Relaxed structures from a DFT study of these cases, among others:
- a parallel bilayer of boron phosphide on WS2 in AbA Bc stacking; sites lettered from the bottom, anions in capitals, strained to a common lattice
- a parallel bilayer of boron phosphide on WS2 in AbA Ca stacking; sites lettered from the bottom, anions in capitals, strained to a common lattice
- a parallel bilayer of boron phosphide on WS2 midway between AbA Bc and AbA Ca stacking; sites lettered from the bottom, anions in capitals, strained to a common lattice
- a parallel bilayer of boron phosphide on WS2 in AbA Ab stacking; sites lettered from the bottom, anions in capitals, strained to a common lattice
- a parallel bilayer of boron phosphide on WS2 sliding from AbA Bc to AbA Ca stacking; sites lettered from the bottom, anions in capitals, strained to a common lattice
- a parallel bilayer of boron phosphide on WS2 with its upper layer shifted 1/6 of the cell's long diagonal from AbA Ab stacking; sites lettered from the bottom, anions in capitals, strained to a common lattice
- a parallel bilayer of boron phosphide on WS2 with its upper layer shifted 5/12 of the cell's long diagonal from AbA Ab stacking; sites lettered from the bottom, anions in capitals, strained to a common lattice
- a parallel bilayer of boron phosphide on WS2 with its upper layer shifted 7/12 of the cell's long diagonal from AbA Ab stacking; sites lettered from the bottom, anions in capitals, strained to a common lattice

They can include metastable forms, forms that only their symmetry keeps from distorting, and reference structures, such as a clean host or a free molecule. Many lattices were held, and may come from another functional.

A free-standing sheet (2 S and 1 W atoms), relaxed in r2SCAN+rVV10:
3
Lattice="2.7591 -1.593 0 2.7591 1.593 0 0 0 18" pbc="T T F"
S 0 0 7.44
W 1.839 0 9
S 0 0 10.56

A free-standing sheet (1 B, 1 P, 2 S and 1 W atoms), relaxed in r2SCAN+rVV10:
5
Lattice="2.7591 -1.593 0 2.7591 1.593 0 0 0 21" pbc="T T F"
S 0 0 7.086
W 1.839 0 8.646
S 0 0 10.207
P 0 0 13.922
B 1.839 0 13.92

A free-standing sheet (1 B, 1 P, 2 S and 1 W atoms), relaxed in r2SCAN+rVV10 with the layers' lateral shift held:
5
Lattice="2.7591 -1.593 0 2.7591 1.593 0 0 0 21" pbc="T T F"
S 0.001 0 7.151
W 1.839 0 8.711
S 5.517 0 10.272
P 0.92 0 13.852
B 2.759 0 13.853

A free-standing sheet (1 B, 1 P, 2 S and 1 W atoms), relaxed in r2SCAN+rVV10:
5
Lattice="2.7591 -1.593 0 2.7591 1.593 0 0 0 21" pbc="T T F"
S 0 0 7.267
W 1.839 0 8.827
S 0 0 10.389
P 1.839 0 13.77
B 3.679 0 13.775

A free-standing sheet (1 B, 1 P, 2 S and 1 W atoms), relaxed in r2SCAN+rVV10 with the layers' lateral shift held:
5
Lattice="2.7591 -1.593 0 2.7591 1.593 0 0 0 21" pbc="T T F"
S 5.517 0 7.234
W 1.839 0 8.795
S 0.001 0 10.356
P 2.299 0 13.795
B 4.139 0 13.798

A free-standing sheet (1 B, 1 P, 2 S and 1 W atoms), relaxed in r2SCAN+rVV10 with the layers' lateral shift held:
5
Lattice="2.7591 -1.593 0 2.7591 1.593 0 0 0 21" pbc="T T F"
S 5.517 0 7.184
W 1.839 0 8.745
S 0.001 0 10.306
P 2.759 0 13.852
B 4.598 0 13.855

A free-standing sheet (1 B, 1 P, 2 S and 1 W atoms), relaxed in r2SCAN+rVV10 with the layers' lateral shift held:
5
Lattice="2.7591 -1.593 0 2.7591 1.593 0 0 0 21" pbc="T T F"
S 0 0 7.145
W 1.839 0 8.705
S 0 0 10.266
P 3.219 0 13.888
B 5.058 0 13.891

A free-standing sheet (1 B, 1 P, 2 S and 1 W atoms), relaxed in r2SCAN+rVV10:
5
Lattice="2.7591 -1.593 0 2.7591 1.593 0 0 0 21" pbc="T T F"
S 0 0 7.134
W 1.839 0 8.695
S 0 0 10.256
B 0 0 13.899
P 3.679 0 13.896

A free-standing sheet (1 B, 1 P, 2 S and 1 W atoms), relaxed in r2SCAN+rVV10 with the layers' lateral shift held:
5
Lattice="2.7591 -1.593 0 2.7591 1.593 0 0 0 21" pbc="T T F"
S 0 0 7.119
W 1.84 0 8.679
S 0 0 10.24
B 0.92 0 13.901
P 4.598 0 13.9

A free-standing sheet (2 S and 1 W atoms), relaxed in rev-vdW-DF2:
3
Lattice="2.7629 -1.5951 0 2.7629 1.5951 0 0 0 18" pbc="T T F"
S 0 0 7.429
W 1.842 0 9
S 0 0 10.571

A free-standing sheet (1 B and 1 P atoms), relaxed in rev-vdW-DF2:
2
Lattice="2.7629 -1.5951 0 2.7629 1.5951 0 0 0 14" pbc="T T F"
P 0 0 7
B 1.842 0 7

A free-standing sheet (1 B, 1 P, 2 S and 1 W atoms), relaxed in rev-vdW-DF2:
5
Lattice="2.7629 -1.5951 0 2.7629 1.5951 0 0 0 21" pbc="T T F"
S 0 0 7.117
W 1.842 0 8.688
S 0 0 10.261
P 0 0 13.867
B 1.842 0 13.87

A free-standing sheet (1 B, 1 P, 2 S and 1 W atoms), relaxed in rev-vdW-DF2 with the layers' lateral shift held:
5
Lattice="2.7629 -1.5951 0 2.7629 1.5951 0 0 0 21" pbc="T T F"
S 0.001 0 7.177
W 1.842 0 8.749
S 5.525 0 10.321
P 0.921 0 13.805
B 2.762 0 13.809

A free-standing sheet (1 B, 1 P, 2 S and 1 W atoms), relaxed in rev-vdW-DF2:
5
Lattice="2.7629 -1.5951 0 2.7629 1.5951 0 0 0 21" pbc="T T F"
S 0 0 7.295
W 1.842 0 8.866
S 0 0 10.44
P 1.842 0 13.721
B 3.684 0 13.728

A free-standing sheet (1 B, 1 P, 2 S and 1 W atoms), relaxed in rev-vdW-DF2 with the layers' lateral shift held:
5
Lattice="2.7629 -1.5951 0 2.7629 1.5951 0 0 0 21" pbc="T T F"
S 5.524 0 7.26
W 1.842 0 8.831
S 0.001 0 10.405
P 2.302 0 13.749
B 4.144 0 13.755

A free-standing sheet (1 B, 1 P, 2 S and 1 W atoms), relaxed in rev-vdW-DF2 with the layers' lateral shift held:
5
Lattice="2.7629 -1.5951 0 2.7629 1.5951 0 0 0 21" pbc="T T F"
S 5.524 0 7.208
W 1.842 0 8.779
S 0.001 0 10.352
P 2.763 0 13.811
B 4.605 0 13.815

A free-standing sheet (1 B, 1 P, 2 S and 1 W atoms), relaxed in rev-vdW-DF2 with the layers' lateral shift held:
5
Lattice="2.7629 -1.5951 0 2.7629 1.5951 0 0 0 21" pbc="T T F"
S 5.525 0 7.168
W 1.842 0 8.74
S 0.001 0 10.312
P 3.224 0 13.847
B 5.065 0 13.85

A free-standing sheet (1 B, 1 P, 2 S and 1 W atoms), relaxed in rev-vdW-DF2:
5
Lattice="2.7629 -1.5951 0 2.7629 1.5951 0 0 0 21" pbc="T T F"
S 0 0 7.158
W 1.842 0 8.73
S 0 0 10.302
B 0 0 13.857
P 3.684 0 13.855

A free-standing sheet (1 B, 1 P, 2 S and 1 W atoms), relaxed in rev-vdW-DF2 with the layers' lateral shift held:
5
Lattice="2.7629 -1.5951 0 2.7629 1.5951 0 0 0 21" pbc="T T F"
S 0 0 7.145
W 1.842 0 8.717
S 0 0 10.289
B 0.921 0 13.856
P 4.604 0 13.853

A free-standing sheet (2 S and 1 W atoms), relaxed in optB86b-vdW:
3
Lattice="2.7627 -1.5951 0 2.7627 1.5951 0 0 0 18" pbc="T T F"
S 0 0 7.429
W 1.842 0 9
S 0 0 10.571

A free-standing sheet (1 B and 1 P atoms), relaxed in optB86b-vdW:
2
Lattice="2.7627 -1.5951 0 2.7627 1.5951 0 0 0 14" pbc="T T F"
P 0 0 7
B 1.842 0 7

A free-standing sheet (1 B, 1 P, 2 S and 1 W atoms), relaxed in optB86b-vdW:
5
Lattice="2.7627 -1.5951 0 2.7627 1.5951 0 0 0 21" pbc="T T F"
S 0 0 7.115
W 1.842 0 8.686
S 0 0 10.259
P 0 0 13.87
B 1.842 0 13.872

A free-standing sheet (1 B, 1 P, 2 S and 1 W atoms), relaxed in optB86b-vdW with the layers' lateral shift held:
5
Lattice="2.7627 -1.5951 0 2.7627 1.5951 0 0 0 21" pbc="T T F"
S 0.001 0 7.175
W 1.842 0 8.747
S 5.525 0 10.319
P 0.921 0 13.808
B 2.762 0 13.812

A free-standing sheet (1 B, 1 P, 2 S and 1 W atoms), relaxed in optB86b-vdW:
5
Lattice="2.7627 -1.5951 0 2.7627 1.5951 0 0 0 21" pbc="T T F"
S 0 0 7.293
W 1.842 0 8.864
S 0 0 10.438
P 1.842 0 13.724
B 3.684 0 13.731

A free-standing sheet (1 B, 1 P, 2 S and 1 W atoms), relaxed in optB86b-vdW with the layers' lateral shift held:
5
Lattice="2.7627 -1.5951 0 2.7627 1.5951 0 0 0 21" pbc="T T F"
S 5.524 0 7.258
W 1.842 0 8.829
S 0.001 0 10.403
P 2.302 0 13.752
B 4.144 0 13.758

A free-standing sheet (1 B, 1 P, 2 S and 1 W atoms), relaxed in optB86b-vdW with the layers' lateral shift held:
5
Lattice="2.7627 -1.5951 0 2.7627 1.5951 0 0 0 21" pbc="T T F"
S 5.524 0 7.206
W 1.842 0 8.777
S 0.001 0 10.35
P 2.763 0 13.814
B 4.604 0 13.818

A free-standing sheet (1 B, 1 P, 2 S and 1 W atoms), relaxed in optB86b-vdW with the layers' lateral shift held:
5
Lattice="2.7627 -1.5951 0 2.7627 1.5951 0 0 0 21" pbc="T T F"
S 5.525 0 7.167
W 1.842 0 8.738
S 0.001 0 10.311
P 3.223 0 13.85
B 5.065 0 13.852

A free-standing sheet (1 B, 1 P, 2 S and 1 W atoms), relaxed in optB86b-vdW:
5
Lattice="2.7627 -1.5951 0 2.7627 1.5951 0 0 0 21" pbc="T T F"
S 0 0 7.157
W 1.842 0 8.728
S 0 0 10.3
B 0 0 13.859
P 3.684 0 13.858

A free-standing sheet (1 B, 1 P, 2 S and 1 W atoms), relaxed in optB86b-vdW with the layers' lateral shift held:
5
Lattice="2.7627 -1.5951 0 2.7627 1.5951 0 0 0 21" pbc="T T F"
S 0 0 7.144
W 1.842 0 8.716
S 0 0 10.288
B 0.921 0 13.858
P 4.604 0 13.855

A free-standing sheet (2 S and 1 W atoms), relaxed in LDA:
3
Lattice="2.7336 -1.5782 0 2.7336 1.5782 0 0 0 18" pbc="T T F"
S 0 0 7.445
W 1.822 0 9
S 0 0 10.555

A free-standing sheet (1 B, 1 P, 2 S and 1 W atoms), relaxed in LDA:
5
Lattice="2.7336 -1.5782 0 2.7336 1.5782 0 0 0 21" pbc="T T F"
S 0 0 7.161
W 1.822 0 8.716
S 0 0 10.273
P 0 0 13.805
B 1.822 0 13.816

A free-standing sheet (1 B, 1 P, 2 S and 1 W atoms), relaxed in LDA with the layers' lateral shift held:
5
Lattice="2.7336 -1.5782 0 2.7336 1.5782 0 0 0 21" pbc="T T F"
S 0.001 0 7.221
W 1.822 0 8.776
S 0 0 10.333
P 0.912 0 13.743
B 2.733 0 13.754

A free-standing sheet (1 B, 1 P, 2 S and 1 W atoms), relaxed in LDA:
5
Lattice="2.7336 -1.5782 0 2.7336 1.5782 0 0 0 21" pbc="T T F"
S 0 0 7.345
W 1.822 0 8.9
S 0 0 10.459
P 1.822 0 13.649
B 3.645 0 13.66

A free-standing sheet (1 B, 1 P, 2 S and 1 W atoms), relaxed in LDA with the layers' lateral shift held:
5
Lattice="2.7336 -1.5782 0 2.7336 1.5782 0 0 0 21" pbc="T T F"
S 5.466 0 7.308
W 1.823 0 8.863
S 0.001 0 10.421
P 2.278 0 13.68
B 4.1 0 13.691

A free-standing sheet (1 B, 1 P, 2 S and 1 W atoms), relaxed in LDA with the layers' lateral shift held:
5
Lattice="2.7336 -1.5782 0 2.7336 1.5782 0 0 0 21" pbc="T T F"
S 5.466 0 7.246
W 1.822 0 8.801
S 0.001 0 10.358
P 2.734 0 13.76
B 4.556 0 13.767

A free-standing sheet (1 B, 1 P, 2 S and 1 W atoms), relaxed in LDA with the layers' lateral shift held:
5
Lattice="2.7336 -1.5782 0 2.7336 1.5782 0 0 0 21" pbc="T T F"
S 5.466 0 7.196
W 1.822 0 8.752
S 0.001 0 10.308
P 3.189 0 13.812
B 5.011 0 13.817

A free-standing sheet (1 B, 1 P, 2 S and 1 W atoms), relaxed in LDA:
5
Lattice="2.7336 -1.5782 0 2.7336 1.5782 0 0 0 21" pbc="T T F"
S 0 0 7.182
W 1.822 0 8.738
S 0 0 10.294
B 0 0 13.83
P 3.645 0 13.827

A free-standing sheet (1 B, 1 P, 2 S and 1 W atoms), relaxed in LDA with the layers' lateral shift held:
5
Lattice="2.7336 -1.5782 0 2.7336 1.5782 0 0 0 21" pbc="T T F"
S 0.001 0 7.18
W 1.823 0 8.735
S 5.466 0 10.292
B 0.912 0 13.814
P 4.555 0 13.806

A free-standing sheet (1 B, 1 P, 2 S and 1 W atoms), relaxed in r2SCAN+rVV10 with the layers' lateral shift held:
5
Lattice="2.7591 -1.593 0 2.7591 1.593 0 0 0 21" pbc="T T F"
S 2.758 1.592 7.152
W 1.839 0 8.712
S 0.001 0 10.273
P 2.759 0.398 13.852
B 4.599 0.399 13.854
